Relaxed structures: P-62m TaN(11-20) on P4/mmm BaNb4O6(001)

2 cells of TaN(11-20) on 3 of BaNb4O6(001), with [0001] along [110]; the film is strained by +1.8% and −1.4% in the plane and +0.4% along its normal. The learned potential PET-MAD placed the film on the substrate, for up to three pairs of terminations. DFT then relaxed up to 6 Å on each side of the interface, with the rest of the substrate held and the rest of the film rigid, and the same atoms of each slab alone.

The interface (6 Ba, 30 N, 24 Nb, 36 O and 30 Ta atoms), relaxed in r2SCAN+rVV10:
126
Lattice="4.1809 4.1809 0 -8.3617 4.1809 0 0 0 43.2" pbc="T T F"
O -2.095 2.09 7.596
O 2.086 2.09 7.596
O -2.095 6.27 7.596
Ba 0.002 0.001 7.704
Ba -4.179 4.182 7.704
Ba 0.002 4.182 7.704
O -4.181 2.092 9.542
O 0 2.092 9.542
O -6.273 4.18 9.542
O -2.092 4.18 9.542
O 2.088 4.18 9.542
O -4.181 6.273 9.542
Nb -2.09 2.091 9.636
Nb 2.091 2.091 9.636
Nb -2.09 6.272 9.636
O -4.181 4.178 11.65
O -0.001 4.178 11.65
O -4.181 8.359 11.65
Nb -0.002 2.088 11.675
Nb -6.269 4.183 11.675
Nb -2.089 4.183 11.675
Nb 2.092 4.183 11.675
Nb -4.183 6.269 11.675
Nb -0.002 6.269 11.675
Nb -2.09 2.09 13.69
Nb 2.09 2.09 13.69
Nb -2.09 6.271 13.69
O -4.181 2.09 13.781
O 0 2.09 13.781
O -6.271 4.181 13.781
O -2.09 4.181 13.781
O 2.09 4.181 13.781
O -4.181 6.271 13.781
Ba 0 0 15.768
O -2.09 2.09 15.768
O 2.09 2.09 15.768
Ba -4.181 4.181 15.768
Ba 0 4.181 15.768
O -2.09 6.271 15.768
O -4.18 2.09 17.736
O 0 2.088 17.744
O -6.272 4.18 17.744
O -2.09 4.181 17.735
O 2.093 4.181 17.744
O -4.18 6.273 17.744
Nb -2.091 2.091 17.841
Nb 2.091 2.09 17.84
Nb -2.089 6.271 17.841
O 0.001 0 19.82
O -4.181 4.182 19.827
O 0.002 4.179 19.827
Nb -4.18 2.09 19.874
Nb 0.009 2.091 19.886
Nb -6.271 4.19 19.887
Nb -2.09 4.181 19.873
Nb 2.091 4.172 19.887
Nb -4.189 6.271 19.886
O -4.18 2.09 21.914
Nb -2.081 2.083 21.926
O 0.01 2.064 21.927
O -6.296 4.19 21.929
O -2.089 4.181 21.915
O 2.117 4.171 21.929
Nb -6.27 6.271 21.94
O -4.189 6.297 21.928
Nb -2.097 6.278 21.926
N -1.943 1.946 24.04
N -2.233 6.415 24.04
N 0.177 4.007 24.113
N -4.353 4.354 24.113
N -6.269 6.271 24.304
N -8.359 4.18 24.433
Ta -0.022 2.114 24.935
Ta -6.246 4.154 24.936
Ta 2.071 4.207 24.936
Ta -4.154 6.247 24.935
Ta -3.163 3.166 25.042
Ta -1.012 5.195 25.042
N -1.232 1.238 26.555
N 0.877 3.31 26.564
N -5.053 5.051 26.564
N -2.944 7.122 26.555
N -3.139 3.141 27.071
N -1.036 5.219 27.071
Ta -5.238 3.141 27.585
Ta -1.031 3.127 27.586
Ta -8.359 4.18 27.575
Ta -3.145 5.234 27.586
Ta 1.063 5.22 27.586
Ta -6.269 6.271 27.593
N -1.909 1.927 29.157
N 0.182 4.017 29.157
N -4.357 4.343 29.157
N -2.266 6.434 29.157
N -8.359 4.179 29.635
N -6.268 6.269 29.635
Ta 0 2.092 30.187
Ta -3.132 3.136 30.207
Ta -6.265 4.177 30.186
Ta 2.091 4.183 30.187
Ta -1.041 5.227 30.207
Ta -4.175 6.267 30.186
N -1.19 1.191 31.798
N 0.9 3.282 31.798
N -5.077 5.08 31.8
N -2.987 7.171 31.8
N -3.136 3.137 32.199
N -1.045 5.228 32.199
Ta -5.221 3.133 32.759
Ta -1.048 3.14 32.755
Ta -3.13 5.223 32.759
Ta 1.042 5.23 32.755
Ta 0 0.003 32.929
Ta 2.091 2.094 32.929
N -2.023 2.024 34.347
N 0.067 4.115 34.347
N -4.243 4.243 34.358
N -2.152 6.333 34.358
Ta 0 2.093 35.185
Ta -6.261 4.174 35.196
Ta 2.09 4.183 35.185
Ta -4.17 6.265 35.196
N -8.352 4.177 35.313
N -6.261 6.267 35.313
Ta -3.126 3.128 35.568
Ta -1.036 5.219 35.568

The strained slab of P-62m TaN(11-20) alone (30 N and 30 Ta atoms), relaxed in r2SCAN+rVV10:
60
Lattice="4.1809 4.1809 0 -8.3617 4.1809 0 0 0 25.6" pbc="T T F"
N -1.917 1.921 7.051
N 0.173 4.011 7.051
N -4.347 4.348 7.051
N -2.257 6.438 7.051
N -8.358 4.18 7.442
N -6.268 6.27 7.442
Ta -0.026 2.122 7.887
Ta -6.237 4.148 7.888
Ta 2.064 4.212 7.887
Ta -4.147 6.239 7.888
Ta -3.132 3.134 7.959
Ta -1.042 5.225 7.959
N -1.225 1.229 9.557
N 0.866 3.32 9.557
N -5.041 5.039 9.557
N -2.951 7.13 9.557
N -3.133 3.134 10.013
N -1.042 5.225 10.013
Ta -5.232 3.136 10.565
Ta -1.034 3.133 10.565
Ta -8.359 4.179 10.567
Ta -3.141 5.226 10.565
Ta 1.056 5.223 10.565
Ta -6.269 6.27 10.567
N -1.909 1.926 12.137
N 0.181 4.016 12.137
N -4.357 4.343 12.137
N -2.267 6.433 12.137
N -6.269 6.269 12.615
N -4.178 8.359 12.615
Ta 0 2.092 13.167
Ta -3.132 3.136 13.187
Ta -6.266 4.176 13.166
Ta 2.09 4.182 13.167
Ta -1.042 5.226 13.187
Ta -4.175 6.267 13.166
N -1.191 1.191 14.778
N 0.9 3.281 14.778
N -5.078 5.08 14.781
N -2.987 7.17 14.781
N -3.136 3.136 15.179
N -1.046 5.227 15.179
Ta -5.221 3.132 15.739
Ta -1.049 3.139 15.735
Ta -3.131 5.223 15.739
Ta 1.042 5.229 15.735
Ta 0 0.002 15.909
Ta 2.09 2.093 15.909
N -2.024 2.024 17.327
N 0.067 4.114 17.327
N -4.243 4.242 17.338
N -2.153 6.332 17.338
Ta -0.001 2.092 18.165
Ta -6.261 4.173 18.176
Ta 2.09 4.182 18.165
Ta -4.17 6.264 18.176
N -8.352 4.176 18.293
N -6.262 6.266 18.293
Ta -3.127 3.127 18.548
Ta -1.036 5.218 18.548

The interface (6 Ba, 30 N, 24 Nb, 36 O and 30 Ta atoms), relaxed in r2SCAN+rVV10:
126
Lattice="4.1809 4.1809 0 -8.3617 4.1809 0 0 0 43.2" pbc="T T F"
O 0 2.088 7.344
O -6.273 4.181 7.342
O -2.092 4.181 7.342
O 2.089 4.181 7.342
O -4.181 6.269 7.344
O 0 6.269 7.344
Nb -2.084 2.096 7.463
Nb 2.097 2.096 7.463
Nb -2.084 6.277 7.463
Nb 0.002 2.088 9.398
Nb -6.268 4.172 9.399
Nb -2.087 4.172 9.399
Nb 2.094 4.172 9.399
Nb -4.179 6.269 9.398
Nb 0.002 6.269 9.398
O -4.178 4.178 9.503
O 0.003 4.178 9.503
O -4.178 8.359 9.503
Nb -2.089 2.09 11.485
Nb -6.27 6.271 11.485
Nb -2.089 6.271 11.485
O 0 2.087 11.556
O -6.27 4.18 11.557
O -2.089 4.18 11.557
O 2.091 4.18 11.557
O -4.181 6.268 11.556
O 0 6.268 11.556
Ba 0 0 13.533
O -2.09 2.09 13.533
O 2.09 2.09 13.533
Ba -4.181 4.181 13.533
Ba 0 4.181 13.533
O -2.09 6.271 13.533
O -4.181 2.09 15.519
O 0 2.09 15.519
O -6.271 4.181 15.519
O -2.09 4.181 15.519
O 2.09 4.181 15.519
O -4.181 6.271 15.519
Nb -2.09 2.09 15.611
Nb 2.09 2.09 15.611
Nb -2.09 6.271 15.611
O -0.003 0.002 17.645
Nb -4.182 2.091 17.625
Nb 0.002 2.092 17.626
Nb -6.273 4.183 17.63
O -4.182 4.181 17.641
Nb -2.092 4.181 17.626
O -0.002 4.182 17.642
Nb 2.088 4.178 17.627
Nb -4.184 6.272 17.629
O -0.018 2.094 19.746
Nb 2.085 2.093 19.741
O -6.272 4.184 19.747
O -2.094 4.189 19.735
O 2.086 4.197 19.747
O -4.186 6.27 19.745
O -0.011 6.274 19.734
Nb -2.099 2.096 19.775
Nb -2.088 6.267 19.752
O 2.064 2.12 21.65
O -2.187 2.183 21.663
O -2.108 6.28 21.666
Ba 0.058 4.118 21.898
Ba -4.2 4.2 21.918
Ba -4.104 8.274 21.992
N -0.395 2.498 24.308
N -6.36 4.249 24.285
N 1.661 4.554 24.308
N -4.27 6.337 24.285
N -4.426 2.332 24.672
N -2.355 4.404 24.673
Ta -2.312 2.29 25.198
Ta -2.374 6.532 25.195
Ta 0.804 1.288 25.3
Ta 2.871 3.355 25.299
Ta -4.471 4.449 25.276
Ta -0.231 4.389 25.281
N -1.126 3.175 26.849
N -5.677 3.554 26.845
N 0.979 5.28 26.849
N -3.573 5.658 26.845
N 0.787 1.28 27.34
N 2.878 3.371 27.339
Ta -1.315 1.286 27.863
Ta -4.439 2.326 27.866
Ta 0.778 3.374 27.871
Ta -2.349 4.416 27.865
Ta -5.475 5.458 27.87
Ta -3.383 7.547 27.862
N -0.437 2.489 29.438
N -6.351 4.253 29.438
N 1.653 4.579 29.438
N -4.26 6.343 29.438
N -4.439 2.324 29.916
N -2.349 4.415 29.916
Ta 0.788 1.282 30.488
Ta -2.346 2.322 30.467
Ta 2.878 3.372 30.488
Ta -4.442 4.419 30.469
Ta -0.256 4.413 30.467
Ta -2.352 6.509 30.469
N -1.158 3.226 32.082
N -5.633 3.518 32.079
N 0.932 5.316 32.082
N -3.542 5.608 32.079
N 0.784 1.283 32.481
N 2.874 3.373 32.481
Ta -1.301 1.278 33.041
Ta 0.789 3.369 33.041
Ta -5.49 5.466 33.036
Ta -3.4 7.557 33.036
Ta -4.442 2.329 33.21
Ta -2.351 4.42 33.21
N -0.323 2.388 34.639
N -6.466 4.351 34.628
N 1.767 4.479 34.639
N -4.375 6.441 34.628
Ta -2.341 2.32 35.477
Ta -4.442 4.419 35.467
Ta -0.251 4.41 35.477
Ta -2.352 6.51 35.467
N -4.432 2.322 35.594
N -2.342 4.412 35.594
Ta 0.793 1.274 35.849
Ta 2.883 3.364 35.849
